Relaxed point defects in LaScO3 (Pnma)

Each is one defect in a periodic cell, named by the atoms that it adds and removes. Nearby atoms may have rearranged, and its site needn't be the most stable one. Unless it was free, the lattice is the bulk crystal's, which may come from another functional.

One interstitial Sc atom (La16O48Sc17, charge +2, atomic moments summing to 0.9 μB), loosely relaxed in r2SCAN:
81
Lattice="0 0 11.3574 -5.7957 -8.0965 5.6787 5.7957 -8.0965 5.6787" pbc="T T T"
La -0.216 -2.034 2.866
O 1.172 -3.688 3.92
O -1.665 -3.697 4.538
O -0.102 -6.146 5.091
Sc 0.313 -4.259 5.647
Sc -5.751 -8.073 5.737
La 3.183 -6.208 5.689
La -2.605 -6.004 5.765
Sc -1.422 -2.501 6.114
O 0.485 -2.02 6.316
O -4.072 -7.595 6.828
O 1.766 -7.751 6.864
O 1.807 -4.666 6.905
O -1.138 -4.365 7.26
O -1.163 -7.685 7.35
O 4.639 -7.724 7.424
O -2.753 -10.116 7.957
O 3.091 -10.125 8.018
Sc 2.888 -12.132 8.549
La -0.363 -10.125 8.485
Sc -2.929 -8.066 8.497
La 0.277 -6.116 8.469
Sc 2.933 -8.125 8.558
Sc 2.934 -4.118 8.563
La -0.119 -1.991 8.829
O -3.049 -6.014 8.999
O 2.741 -6.14 9.191
O -4.674 -8.434 9.609
O 1.026 -8.433 9.616
O 1.084 -11.669 9.661
O 1.234 -3.657 9.721
O -1.774 -11.799 10.193
O -1.824 -8.425 10.2
O -1.68 -3.536 10.156
O 4.082 -8.807 10.39
O -0.221 -14.189 10.805
O -0.281 -6.02 10.766
La 1.974 -9.941 11.17
Sc -0.2 -7.958 11.349
Sc -0.096 -12.217 11.354
La -2.955 -10.113 11.384
Sc -5.693 -8.045 11.361
La -2.721 -5.98 11.383
Sc 0.004 -4.055 11.382
La 3.183 -6.099 11.504
O -0.23 -10.082 11.883
O 0.228 -2.017 11.87
O 1.683 -12.452 12.478
O 1.616 -7.753 12.481
O 1.693 -4.532 12.515
O -4.076 -7.574 12.557
O 4.64 -7.67 13.025
O -1.265 -7.572 13.028
O -1.204 -4.434 13.039
O -1.188 -12.601 13.059
O 3.169 -10.118 13.457
O -2.731 -10.126 13.726
La 0.29 -14.147 14.132
La 0.255 -6.068 14.098
Sc 2.909 -12.092 14.179
Sc 2.918 -8.149 14.166
Sc -2.892 -8.042 14.226
Sc 2.886 -4.076 14.19
La -0.295 -10.132 14.313
O 2.715 -6.128 14.684
O -3.121 -6.037 14.831
O 1.224 -11.717 15.364
O 1.245 -8.594 15.366
O -4.556 -8.488 15.427
O -1.66 -8.536 15.849
O -1.668 -11.725 15.872
O 4.11 -8.543 15.87
O -0.16 -14.176 16.469
Sc 0.011 -12.151 17.033
La -3.089 -10.127 16.963
La 2.647 -10.121 17.02
Sc 0.024 -8.128 17.025
O 0.164 -10.138 17.577
O 1.707 -12.535 18.227
O -1.189 -12.554 18.701
La 0.244 -14.152 19.815

O in place of one La atom (La15O49Sc16, charge +1), loosely relaxed in r2SCAN:
80
Lattice="0 0 11.3574 -5.7957 -8.0965 5.6787 5.7957 -8.0965 5.6787" pbc="T T T"
Sc -2.912 -4.067 2.869
La -0.26 -2.08 2.893
O 1.197 -3.727 4.012
O -1.689 -3.591 4.504
O -0.277 -6.08 5.142
Sc 0.061 -0.129 5.649
Sc -5.748 -8.077 5.725
Sc -0.028 -8.083 5.712
Sc -0.026 -4.077 5.712
La -2.694 -6.075 5.81
La 3.2 -6.077 5.796
O 0.192 -2.062 6.299
O -3.947 -7.91 6.704
O 1.663 -7.643 6.878
O 1.662 -4.517 6.883
O 4.429 -7.838 7.164
O -1.241 -7.626 7.42
O -1.238 -4.534 7.42
O -2.671 -10.177 7.93
O 3.05 -10.135 8.003
La 0.295 -6.085 8.441
Sc -3.005 -8.222 8.496
Sc 2.935 -8.071 8.54
La -0.24 -10.077 8.64
La -0.238 -2.075 8.634
O -3.543 -6.079 9.082
O 2.697 -6.079 9.103
O 1.181 -11.706 9.661
O 1.21 -8.505 9.719
O 1.211 -3.651 9.721
O -4.499 -8.83 9.782
O -1.631 -11.729 10.094
O -1.734 -8.521 10.178
O 4.162 -8.516 10.162
O -1.729 -3.636 10.175
O -0.124 -14.174 10.817
O -0.289 -6.08 10.761
La -3.078 -10.232 11.318
La 2.625 -10.126 11.272
Sc 0.048 -12.177 11.406
Sc -0.023 -8.077 11.357
La 3.135 -6.08 11.425
Sc -0.022 -4.082 11.358
La -2.645 -6.078 11.549
O 0.142 -10.093 11.899
O 0.139 -2.064 11.898
O 1.846 -12.343 12.386
O 1.687 -7.629 12.523
O 1.687 -4.531 12.524
O -4.113 -7.642 12.552
O -1.36 -12.419 12.851
O 4.593 -7.558 12.875
O -1.204 -7.654 13.046
O -1.206 -4.506 13.044
O 3.125 -10.077 13.604
O -2.745 -10.12 13.678
Sc -2.861 -12.183 14.221
Sc 2.793 -12.03 14.176
Sc -2.913 -8.095 14.227
Sc 2.92 -8.069 14.166
La 0.276 -6.077 14.184
Sc 2.918 -4.091 14.167
La -0.262 -10.082 14.253
O 0.794 -14.185 14.829
O -3.11 -6.081 14.795
O 2.785 -6.08 14.78
O -4.612 -8.553 15.34
O 1.196 -8.432 15.368
O 1.299 -11.427 15.461
O -1.633 -11.739 15.843
O 4.164 -8.528 15.771
O -1.69 -8.567 15.862
O 0.414 -14.174 16.181
Sc 0.064 -12.029 17.005
La -3.17 -10.129 16.954
La 2.723 -10.026 16.996
O 0.197 -10.097 17.661
O 1.682 -12.617 18.234
O -1.201 -12.696 18.556
La 0.227 -14.18 19.833

O in place of one La atom (La15O49Sc16, charge -1, atomic moments summing to 1.7 μB), loosely relaxed in r2SCAN:
80
Lattice="0 0 11.3574 -5.7957 -8.0965 5.6787 5.7957 -8.0965 5.6787" pbc="T T T"
La -0.274 -2.021 2.892
O 1.195 -3.65 3.997
O -1.692 -3.602 4.474
O -0.244 -6.072 5.112
Sc -5.75 -8.058 5.733
Sc -0.004 -8.077 5.683
Sc -0.003 -4.067 5.684
Sc 0.017 -0.17 5.683
La -2.665 -6.072 5.773
La 3.21 -6.07 5.801
O 0.198 -2.053 6.295
O -3.923 -7.863 6.696
O 1.687 -7.644 6.849
O 1.686 -4.502 6.851
O 4.481 -7.811 7.225
O -1.17 -7.696 7.369
O -1.172 -4.449 7.367
O -2.67 -10.151 7.949
O 3.046 -10.139 7.954
Sc -2.974 -8.06 8.528
Sc 2.912 -8.079 8.52
La 0.197 -6.07 8.455
Sc 2.911 -4.066 8.519
La -0.267 -10.069 8.645
La -0.264 -2.079 8.646
O -2.872 -6.072 9.082
O 2.645 -6.073 9.103
O 1.164 -11.722 9.643
O 1.206 -8.527 9.721
O 1.208 -3.618 9.722
O -4.522 -8.704 9.776
O -1.656 -11.733 10.129
O -1.692 -8.543 10.199
O 4.132 -8.546 10.173
O -1.692 -3.601 10.199
O -0.129 -14.169 10.802
O -0.147 -6.073 10.813
La -3.089 -10.198 11.28
La 2.642 -10.164 11.306
Sc 0.045 -12.184 11.411
Sc -0.003 -8.1 11.373
La -2.59 -6.072 11.403
La 3.041 -6.07 11.428
Sc -0.002 -4.045 11.371
O 0.184 -10.108 11.922
O 0.181 -2.037 11.922
O 1.871 -12.378 12.378
O -4.147 -7.582 12.492
O 1.686 -7.631 12.548
O 1.684 -4.512 12.55
O -1.314 -12.43 12.906
O 4.575 -7.554 12.886
O -1.208 -7.652 13.031
O -1.209 -4.489 13.029
O -2.749 -10.102 13.633
O 3.127 -10.09 13.629
Sc 2.823 -12.18 14.208
La -0.273 -10.119 14.248
Sc -2.932 -8.091 14.186
Sc 2.909 -8.082 14.189
La 0.251 -6.07 14.152
O -0.25 -14.17 14.711
O -3.1 -6.072 14.783
O 2.731 -6.072 14.781
O -4.634 -8.518 15.318
O 1.194 -8.492 15.354
O 1.272 -11.537 15.453
O -1.661 -11.694 15.849
O -1.695 -8.543 15.833
O 4.138 -8.507 15.809
O -0.079 -14.169 15.969
Sc 0.018 -11.973 17.042
La -3.158 -10.081 16.983
La 2.703 -10.045 16.958
O 0.196 -10.09 17.653
O 1.648 -12.66 18.173
O -1.222 -12.689 18.563
La 0.236 -14.17 19.823
Sc -2.885 -12.158 19.868
Sc 2.863 -12.15 19.865

O in place of one La atom (La15O49Sc16, charge -3), loosely relaxed in r2SCAN:
80
Lattice="0 0 11.3574 -5.7957 -8.0965 5.6787 5.7957 -8.0965 5.6787" pbc="T T T"
La -0.295 -2.075 2.896
O 1.146 -3.733 3.975
O -1.729 -3.602 4.505
O -0.288 -6.083 5.127
Sc -0.028 -8.113 5.69
Sc -0.03 -4.048 5.697
La -2.683 -6.072 5.781
La 3.197 -6.078 5.797
O 0.206 -2.049 6.262
O -3.963 -7.838 6.694
O 1.661 -7.636 6.848
O 1.656 -4.53 6.854
O 4.447 -7.789 7.2
O -1.167 -7.789 7.376
O -1.17 -4.396 7.374
O -2.768 -10.119 7.967
O 3.041 -10.139 7.989
La 0.211 -6.09 8.429
Sc 2.852 -12.151 8.533
La -0.317 -10.106 8.55
Sc -3.067 -8.097 8.539
Sc 2.914 -8.078 8.506
Sc 2.908 -4.08 8.507
La -0.305 -2.04 8.563
O -2.541 -6.048 8.754
O 2.603 -6.08 9.089
O -3.888 -6.193 9.395
O 1.152 -11.69 9.65
O 1.159 -8.534 9.683
O 1.171 -3.614 9.689
O -4.585 -8.841 9.751
O -1.706 -11.681 10.156
O -1.777 -8.474 10.227
O 4.074 -8.523 10.194
O -1.764 -3.652 10.223
O -0.184 -14.172 10.729
O -0.183 -6.074 10.805
La -3.144 -10.164 11.313
La 2.596 -10.143 11.283
Sc -5.77 -8.09 11.286
Sc -0.008 -8.102 11.35
Sc -0.003 -4.05 11.344
Sc 0.002 -16.153 11.395
Sc -0.003 -12.19 11.391
La -2.586 -6.081 11.446
La 3.164 -6.077 11.37
O 0.154 -10.105 11.928
O 0.165 -2.044 11.923
O 1.825 -12.406 12.374
O -4.049 -7.672 12.491
O 1.723 -7.667 12.499
O 1.722 -4.488 12.503
O -1.35 -12.461 12.879
O 4.645 -7.802 13.076
O -1.176 -7.653 13.062
O -1.172 -4.486 13.064
O 3.041 -10.133 13.628
O -2.756 -10.112 13.663
Sc 2.745 -12.121 14.194
Sc -2.94 -8.101 14.209
Sc 2.904 -8.107 14.189
La 0.298 -6.075 14.172
La -0.302 -10.103 14.261
O 2.772 -6.082 14.746
O -3.141 -6.077 14.776
O -4.642 -8.55 15.328
O 1.149 -8.449 15.325
O 1.223 -11.469 15.422
O 4.089 -8.569 15.837
O -1.712 -11.728 15.865
O -1.724 -8.563 15.856
O -0.285 -14.179 16.817
Sc 0.026 -12.172 16.967
La -3.189 -10.109 16.981
La 2.654 -10.084 16.995
O 0.209 -10.117 17.605
O 1.748 -12.583 18.171
O -1.158 -12.45 18.749
La 0.21 -14.174 19.711
Sc -2.894 -12.147 19.87

O in place of one La atom (La15O49Sc16, charge -5), loosely relaxed in r2SCAN:
80
Lattice="0 0 11.3574 -5.7957 -8.0965 5.6787 5.7957 -8.0965 5.6787" pbc="T T T"
La -0.327 -2.129 2.868
O 1.12 -3.852 3.903
O -1.737 -3.591 4.49
O -0.288 -6.078 5.136
Sc -0.008 -4.014 5.659
La -2.678 -6.094 5.795
La 3.224 -6.067 5.798
O 0.253 -2.027 6.188
O -3.981 -7.799 6.727
O 1.678 -7.654 6.795
O 1.708 -4.462 6.786
O 4.45 -7.774 7.194
O -1.146 -7.843 7.344
O -1.109 -4.236 7.339
O -2.742 -10.114 7.948
O 3.001 -10.137 7.956
La 0.074 -6.066 8.413
La -0.353 -10.067 8.521
Sc 2.899 -8.078 8.467
Sc 2.894 -4.066 8.496
La -0.269 -1.98 8.465
Sc -3.162 -7.95 8.654
O -2.333 -5.997 8.756
O 2.592 -6.068 8.996
O 1.17 -11.631 9.674
O -4.544 -9.13 9.684
O 1.186 -8.51 9.716
O 1.178 -3.607 9.677
O -4.318 -6.747 9.982
O 4.098 -8.474 10.149
O -1.729 -11.705 10.193
O -1.763 -8.481 10.24
O -1.73 -3.621 10.225
O -0.185 -14.16 10.733
O -0.107 -6.068 10.82
Sc -5.611 -7.931 11.083
La -3.13 -10.196 11.327
La 2.63 -10.122 11.277
La -2.662 -6.066 11.282
La 3.017 -6.126 11.272
Sc -0.009 -4.031 11.329
Sc -0.002 -16.146 11.394
Sc 0.012 -12.179 11.382
Sc -0.032 -8.104 11.367
O 0.186 -2.03 11.913
O 0.178 -10.103 11.95
O 1.857 -12.41 12.358
O 1.711 -7.675 12.516
O 1.754 -4.472 12.474
O -4.085 -7.675 12.55
O -1.313 -12.416 12.904
O 4.68 -7.916 13.138
O -1.163 -7.664 13.084
O -1.131 -4.423 13.101
O 3.032 -10.13 13.637
O -2.748 -10.094 13.681
Sc 2.843 -12.168 14.17
Sc -2.931 -8.071 14.199
Sc 2.928 -8.113 14.184
La 0.304 -6.055 14.151
La -0.284 -10.156 14.277
O 2.822 -6.082 14.711
O -3.156 -6.062 14.816
O 1.155 -8.481 15.31
O 1.255 -11.605 15.414
O -4.62 -8.54 15.361
O -1.715 -11.711 15.862
O -1.719 -8.545 15.857
O 4.073 -8.547 15.862
Sc -0.009 -12.182 16.995
La -3.182 -10.069 17.004
La 2.652 -10.1 16.958
Sc -0.016 -8.112 17.03
O -0.555 -14.121 17.115
O 0.22 -10.121 17.547
O 1.73 -12.593 18.169
O -1.063 -12.278 18.872
La 0.15 -14.207 19.638
Sc -2.873 -12.119 19.849
Sc 2.819 -12.163 19.874

O in place of one La atom (La15O49Sc16, charge -2, atomic moments summing to 0.8 μB), loosely relaxed in r2SCAN:
80
Lattice="0 0 11.3574 -5.7957 -8.0965 5.6787 5.7957 -8.0965 5.6787" pbc="T T T"
La -0.271 -2.031 2.893
O 1.195 -3.675 3.988
O -1.693 -3.592 4.48
O -0.253 -6.072 5.102
Sc 0.04 -0.118 5.647
Sc -0.014 -8.083 5.683
Sc -0.01 -4.062 5.683
La -2.684 -6.075 5.784
La 3.192 -6.072 5.799
O 0.218 -2.053 6.276
O -3.952 -7.855 6.698
O 1.642 -7.618 6.872
O 1.641 -4.53 6.875
O 4.395 -7.838 7.134
O -1.194 -7.689 7.356
O -1.196 -4.455 7.352
O -2.681 -10.143 7.918
O 3.035 -10.143 7.972
Sc -2.992 -8.062 8.521
Sc 2.922 -8.068 8.513
La 0.19 -6.072 8.45
La -0.264 -10.078 8.611
La -0.266 -2.066 8.611
O -2.875 -6.072 9.078
O 2.645 -6.073 9.116
O 1.171 -11.716 9.647
O 1.201 -8.531 9.71
O 1.202 -3.613 9.712
O -4.504 -8.749 9.772
O -1.637 -11.699 10.08
O 4.13 -8.552 10.166
O -1.7 -8.546 10.191
O -1.698 -3.596 10.189
O -0.155 -14.168 10.78
O -0.184 -6.073 10.809
La -3.065 -10.21 11.295
La 2.628 -10.152 11.287
Sc 0.022 -16.152 11.405
Sc 0.023 -12.184 11.406
Sc -0.002 -8.096 11.357
La -2.624 -6.071 11.386
La 3.116 -6.072 11.424
Sc -0.004 -4.049 11.358
O 0.177 -10.103 11.928
O 0.179 -2.041 11.927
O 1.844 -12.386 12.378
O -4.111 -7.611 12.508
O 1.701 -7.629 12.521
O 1.7 -4.515 12.522
O -1.401 -12.404 12.812
O 4.592 -7.583 12.907
O -1.191 -7.659 13.036
O -1.191 -4.486 13.037
O -2.761 -10.098 13.649
O 3.115 -10.098 13.596
Sc -2.875 -12.173 14.191
Sc 2.804 -12.177 14.201
Sc -2.922 -8.088 14.191
Sc 2.919 -8.091 14.168
La 0.27 -6.073 14.151
La -0.273 -10.115 14.252
O -3.114 -6.072 14.794
O 2.75 -6.073 14.768
O -0.138 -14.167 14.986
O -4.627 -8.525 15.323
O 1.195 -8.47 15.346
O 1.292 -11.492 15.453
O -1.666 -11.689 15.843
O -1.693 -8.551 15.837
O 4.157 -8.542 15.759
O -0.029 -14.169 16.34
Sc 0.039 -12.026 17.004
La -3.163 -10.083 16.964
La 2.731 -10.032 16.973
O 0.218 -10.091 17.633
O 1.681 -12.632 18.189
O -1.204 -12.658 18.587
La 0.236 -14.169 19.815
Sc -2.877 -12.151 19.849
Sc 2.874 -12.153 19.868

O in place of one La atom (La15O49Sc16, charge -4, atomic moments summing to 0.9 μB), loosely relaxed in r2SCAN:
80
Lattice="0 0 11.3574 -5.7957 -8.0965 5.6787 5.7957 -8.0965 5.6787" pbc="T T T"
La -0.355 -2.093 2.851
O 1.118 -3.77 3.902
O -1.732 -3.585 4.486
O -0.266 -6.065 5.116
Sc 0 -4.005 5.655
La -2.668 -6.067 5.774
La 3.215 -6.063 5.79
O 0.239 -2.02 6.221
O -3.956 -7.807 6.688
O 1.67 -7.631 6.815
O 1.704 -4.458 6.794
O 4.442 -7.796 7.193
O -1.158 -7.793 7.345
O -1.125 -4.279 7.33
O -2.725 -10.096 7.929
O 2.999 -10.134 7.962
La 0.077 -6.049 8.437
Sc -2.885 -12.104 8.499
La -0.323 -10.086 8.539
Sc 2.888 -8.064 8.479
Sc 2.896 -4.075 8.505
La -0.283 -1.99 8.514
Sc -3.048 -8.006 8.554
O -2.409 -5.993 8.848
O 2.586 -6.066 9.034
O 1.161 -11.656 9.663
O -4.511 -9.059 9.728
O 1.186 -8.526 9.717
O 1.174 -3.607 9.677
O -4.419 -7.03 9.833
O -1.725 -11.686 10.185
O -1.744 -8.492 10.227
O 4.092 -8.493 10.16
O -1.714 -3.594 10.205
O -0.189 -14.157 10.733
O -0.164 -6.061 10.83
Sc -5.713 -8.019 11.208
La 2.615 -10.131 11.276
La -2.669 -6.107 11.282
La 3.075 -6.093 11.306
Sc -0.01 -4.027 11.332
Sc 0.001 -16.136 11.392
Sc 0.007 -12.183 11.387
La -3.088 -10.191 11.368
Sc -0.02 -8.1 11.364
O 0.179 -2.023 11.915
O 0.163 -10.101 11.956
O 1.852 -12.402 12.356
O -4.065 -7.671 12.529
O 1.711 -7.649 12.512
O 1.749 -4.47 12.476
O -1.328 -12.415 12.897
O 4.667 -7.888 13.109
O -1.186 -7.634 13.053
O -1.141 -4.405 13.09
O 3.023 -10.119 13.632
O -2.73 -10.095 13.707
La 0.297 -6.042 14.134
Sc 2.846 -12.156 14.163
Sc -2.921 -8.069 14.203
Sc 2.914 -8.103 14.184
La -0.272 -10.169 14.284
O 2.794 -6.067 14.721
O -3.148 -6.06 14.81
O -4.628 -8.53 15.342
O 1.161 -8.491 15.318
O 1.259 -11.654 15.423
O 4.081 -8.539 15.844
O -1.716 -11.73 15.876
O -1.706 -8.539 15.854
Sc -0.009 -12.16 17.018
La -3.193 -10.072 16.97
La 2.667 -10.091 16.957
Sc -0.008 -8.099 17.028
O -0.454 -14.126 17.076
O 0.231 -10.11 17.562
O 1.751 -12.607 18.158
O -1.081 -12.309 18.863
La 0.177 -14.193 19.656
Sc 2.83 -12.162 19.869

O in place of one La atom (La15O49Sc16, charge +2, atomic moments summing to 0.8 μB), loosely relaxed in r2SCAN:
80
Lattice="0 0 11.3574 -5.7957 -8.0965 5.6787 5.7957 -8.0965 5.6787" pbc="T T T"
La -0.252 -2.088 2.888
O 1.198 -3.698 4.02
O -1.694 -3.592 4.499
O -0.231 -6.079 5.151
Sc -0.02 -8.082 5.698
La 3.158 -6.08 5.737
Sc -0.018 -4.076 5.698
Sc 0.036 -0.168 5.684
La -2.663 -6.081 5.784
O 0.173 -2.067 6.317
O -3.937 -7.904 6.698
O 1.711 -7.665 6.858
O 1.71 -4.494 6.861
O 4.511 -7.822 7.248
O -1.232 -7.633 7.414
O -1.234 -4.525 7.411
O -2.675 -10.18 7.956
O 3.107 -10.101 7.961
La 0.274 -6.079 8.428
Sc 2.89 -12.152 8.536
Sc -2.991 -8.24 8.484
Sc 2.881 -8.089 8.58
Sc 2.881 -4.07 8.58
La -0.253 -10.076 8.65
La -0.252 -2.084 8.651
O -3.606 -6.08 9.071
O 2.703 -6.079 9.098
O 1.181 -11.701 9.641
O 1.206 -8.511 9.714
O 1.208 -3.647 9.717
O -4.528 -8.776 9.77
O -1.668 -11.762 10.172
O -1.733 -8.488 10.17
O 4.139 -8.506 10.187
O -1.73 -3.669 10.167
O -0.122 -14.176 10.818
O -0.24 -6.079 10.764
Sc 0.095 -12.174 11.341
La -3.111 -10.182 11.286
La 2.637 -10.121 11.292
Sc -0.02 -8.083 11.366
La 3.112 -6.08 11.449
Sc -0.021 -4.076 11.365
La -2.611 -6.078 11.561
O 0.141 -10.107 11.884
O 0.14 -2.053 11.887
O 1.86 -12.35 12.377
O -4.121 -7.64 12.538
O 1.686 -7.643 12.535
O 1.684 -4.516 12.538
O -1.281 -12.432 12.93
O 4.589 -7.57 12.902
O -1.215 -7.648 13.035
O -1.214 -4.51 13.035
O -2.687 -10.155 13.636
O 3.122 -10.076 13.634
Sc 2.805 -12.015 14.164
La -0.25 -10.071 14.243
Sc -2.905 -8.104 14.214
Sc 2.904 -8.065 14.188
La 0.263 -6.082 14.184
Sc 2.905 -4.095 14.19
O 0.78 -14.176 14.819
O -3.091 -6.08 14.767
O 2.753 -6.08 14.767
O -4.615 -8.555 15.318
O 1.199 -8.462 15.379
O 1.27 -11.48 15.451
O 4.127 -8.494 15.849
O -1.656 -11.749 15.867
O -1.693 -8.57 15.856
O 0.391 -14.175 16.112
Sc 0.038 -11.99 17.043
La -3.162 -10.132 16.971
La 2.687 -10.073 16.966
Sc -5.701 -8.082 17.019
O 0.175 -10.092 17.675
O 1.674 -12.617 18.219
O -1.208 -12.685 18.579
La 0.244 -14.176 19.804

O in place of one Sc atom (La16O49Sc15, charge +1, atomic moments summing to 1.7 μB), loosely relaxed in r2SCAN:
80
Lattice="0 0 11.3574 -5.7957 -8.0965 5.6787 5.7957 -8.0965 5.6787" pbc="T T T"
La -0.231 -2.056 2.907
O 1.211 -3.643 4.01
O -1.691 -3.599 4.494
O -0.131 -6.062 5.152
Sc 0.016 -8.094 5.7
La -2.636 -6.121 5.736
La 3.027 -5.964 5.726
Sc -0.019 -4.034 5.678
O 5.101 -8.2 5.826
O 0.168 -2.002 6.197
O -3.956 -7.608 6.896
O 1.693 -7.642 6.865
O 1.704 -4.38 6.855
O 4.593 -7.726 7.07
O -1.195 -4.457 7.345
O -1.124 -7.699 7.402
O 3.106 -10.114 7.922
O -2.704 -10.139 7.97
La 0.251 -6.034 8.436
Sc 2.883 -12.141 8.535
Sc 2.786 -8.152 8.533
Sc -2.856 -8.098 8.531
Sc -2.869 -4.043 8.528
La -0.264 -10.146 8.555
La -0.173 -2.004 8.553
O 2.76 -6.094 9.002
O -3.045 -6.06 9.116
O -4.617 -8.511 9.645
O 1.227 -11.632 9.736
O 1.2 -8.566 9.694
O 1.175 -3.645 9.672
O 4.095 -8.513 10.119
O -1.687 -11.791 10.212
O -1.687 -8.6 10.227
O -1.727 -3.646 10.223
O -0.404 -13.945 10.677
O -0.165 -6.11 10.764
La -3.194 -10.11 11.292
La 2.703 -10.113 11.311
La 3.139 -6.035 11.347
Sc -0.004 -4.101 11.345
Sc 0.035 -12.039 11.435
Sc -0.009 -8.115 11.365
La -2.625 -6.057 11.437
O 0.265 -10.093 12.011
O 0.208 -2.167 12
O -4.055 -7.674 12.438
O 1.721 -12.616 12.529
O 1.76 -7.675 12.487
O 1.68 -4.546 12.543
O -1.148 -7.646 13.032
O -1.208 -4.517 13.035
O -1.133 -12.56 13.094
O 4.624 -7.717 13.058
O -2.68 -10.113 13.598
O 3.144 -10.085 13.726
La 0.378 -14.188 14.073
Sc 2.841 -8.063 14.107
Sc 2.896 -4.066 14.138
Sc -2.869 -12.115 14.228
Sc -2.892 -8.088 14.158
La 0.226 -6.054 14.157
La -0.283 -10.108 14.33
O -3.111 -6.058 14.739
O 2.688 -6.093 14.753
O -4.603 -8.535 15.172
O 1.162 -11.751 15.343
O 1.253 -8.548 15.393
O -1.772 -11.658 15.928
O -1.71 -8.45 15.869
O 4.058 -8.375 16.262
O -0.227 -14.165 16.421
Sc 0.003 -16.17 16.99
Sc -0.067 -12.162 17.02
La 2.551 -10.265 17
La -3.348 -9.904 16.964
O 0.202 -10.132 17.585
O 1.702 -12.525 18.187
O -1.182 -12.622 18.719
La 0.277 -14.24 19.793

O in place of one Sc atom (La16O49Sc15, charge -1), loosely relaxed in r2SCAN:
80
Lattice="0 0 11.3574 -5.7957 -8.0965 5.6787 5.7957 -8.0965 5.6787" pbc="T T T"
La -0.244 -2.042 2.825
O 1.177 -3.645 3.986
O -1.717 -3.616 4.52
O -0.206 -6.058 5.153
Sc 0.009 -8.083 5.69
La -2.686 -6.096 5.711
La 3.243 -6.011 5.737
Sc -0.006 -4.035 5.68
O 4.973 -7.912 5.766
O 0.15 -2.007 6.24
O 1.723 -7.645 6.827
O 1.74 -4.43 6.821
O -3.955 -7.613 6.886
O 4.58 -7.899 7.202
O -1.108 -7.71 7.418
O -1.183 -4.447 7.371
O -2.729 -10.121 7.932
O 3.066 -10.138 7.942
La 0.274 -6.035 8.423
Sc 2.879 -12.144 8.54
Sc -2.863 -8.097 8.523
Sc 2.798 -8.147 8.517
Sc -2.878 -4.051 8.538
La -0.29 -10.124 8.558
La -0.224 -1.994 8.617
O 2.737 -6.094 9.021
O -3.08 -6.066 9.112
O -4.637 -8.513 9.632
O 1.242 -11.584 9.722
O 1.192 -8.55 9.681
O 1.168 -3.657 9.652
O 4.078 -8.499 10.135
O -1.723 -11.606 10.191
O -1.693 -8.557 10.226
O -1.744 -3.693 10.25
O -0.2 -13.893 10.66
O -0.158 -6.118 10.748
La -3.202 -10.101 11.282
La 2.694 -10.114 11.326
Sc 0.022 -12.061 11.361
Sc 0.006 -8.107 11.367
La -2.616 -6.06 11.433
La 3.15 -6.057 11.37
Sc 0.017 -4.102 11.368
O 0.281 -10.074 12.017
O 0.239 -2.214 11.993
O -4.032 -7.697 12.413
O 1.729 -12.574 12.545
O 1.777 -7.676 12.514
O 1.694 -4.623 12.567
O -1.138 -7.63 13.033
O -1.201 -4.52 13.048
O -1.15 -12.61 13.057
O 4.622 -7.722 13.07
O -2.637 -10.126 13.591
O 3.118 -10.087 13.762
La 0.363 -14.231 14.026
Sc -2.889 -8.095 14.147
Sc -2.873 -12.126 14.213
Sc 2.859 -8.064 14.172
La 0.259 -6.057 14.176
La -0.271 -10.117 14.317
O -3.106 -6.066 14.721
O 2.753 -6.079 14.807
O -4.589 -8.548 15.164
O 1.181 -8.499 15.347
O 1.162 -11.743 15.355
O -1.771 -11.667 15.915
O -1.726 -8.446 15.87
O 4.028 -8.549 16.173
O -0.222 -14.172 16.397
Sc 0.003 -16.175 17.002
Sc -0.072 -12.17 17.024
La 2.554 -10.276 17.026
La -3.396 -9.878 16.955
O 0.196 -10.126 17.579
O 1.712 -12.528 18.177
O -1.18 -12.61 18.729
Sc -2.892 -12.138 19.847
La 0.258 -14.238 19.89

O in place of one Sc atom (La16O49Sc15, charge -3), loosely relaxed in r2SCAN:
80
Lattice="0 0 11.3574 -5.7957 -8.0965 5.6787 5.7957 -8.0965 5.6787" pbc="T T T"
La -0.158 -2.191 2.802
O 1.246 -3.703 4.027
O -1.689 -3.687 4.505
O -0.161 -6.077 5.135
La 3.191 -6.06 5.65
Sc 0.002 -0.004 5.642
La -2.629 -6.117 5.714
Sc 0.01 -4.04 5.703
O 0.166 -2.027 6.256
O -3.913 -7.636 6.843
O 1.747 -4.471 6.833
O 4.216 -7.875 6.868
O 1.65 -7.632 6.853
O -1.188 -4.527 7.34
O -1.121 -7.753 7.386
O -2.752 -10.133 7.88
O 3.131 -10.129 8.077
O 4.978 -7.994 8.113
La 0.299 -6.101 8.379
La -0.269 -10.11 8.503
Sc -2.895 -8.118 8.508
Sc -2.871 -4.016 8.491
Sc 2.93 -8.082 8.561
La -0.309 -1.896 8.679
O -3.065 -6.068 9.071
O 2.732 -6.056 9.066
O 1.153 -8.537 9.62
O 1.179 -3.587 9.65
O 1.189 -11.676 9.654
O -4.572 -8.633 9.702
O -1.705 -11.622 10.139
O -1.696 -8.572 10.179
O -1.734 -3.599 10.179
O 3.909 -8.397 10.438
O -0.225 -6.092 10.688
O -0.304 -13.997 10.774
La 2.634 -10.148 11.226
Sc -0.015 -12.095 11.325
La -3.18 -10.112 11.271
Sc 0.002 -8.088 11.32
Sc 0.017 -4.099 11.308
La -2.648 -6.055 11.398
La 3.231 -6.07 11.408
O 0.216 -10.083 11.945
O 0.132 -2.178 11.918
O -4.022 -7.7 12.411
O 1.743 -12.576 12.46
O 1.695 -7.6 12.451
O 1.677 -4.55 12.539
O 4.658 -7.663 13.045
O -1.162 -7.604 12.985
O -1.195 -4.513 13.013
O -1.151 -12.522 13.054
O 3.034 -10.14 13.53
O -2.631 -10.112 13.587
La 0.395 -14.103 13.989
Sc -2.878 -8.089 14.125
Sc 2.861 -8.115 14.12
La 0.287 -6.084 14.133
Sc -2.88 -12.112 14.223
Sc -2.912 -4.076 14.18
La -0.263 -10.131 14.278
O -3.112 -6.073 14.73
O 2.757 -6.073 14.696
O 1.143 -11.793 15.247
O -4.562 -8.513 15.16
O 1.116 -8.43 15.259
O 3.969 -8.602 15.687
O -1.726 -11.648 15.901
O -1.733 -8.46 15.861
O -0.139 -14.169 16.384
La -3.434 -9.861 16.922
Sc 0.032 -12.141 17.006
Sc 0.022 -8.114 17.016
La 2.865 -9.997 17.067
O 0.327 -10.119 17.541
O 1.756 -12.547 18.155
O -1.134 -12.597 18.705
Sc -2.858 -12.14 19.807
La 0.219 -14.283 19.98
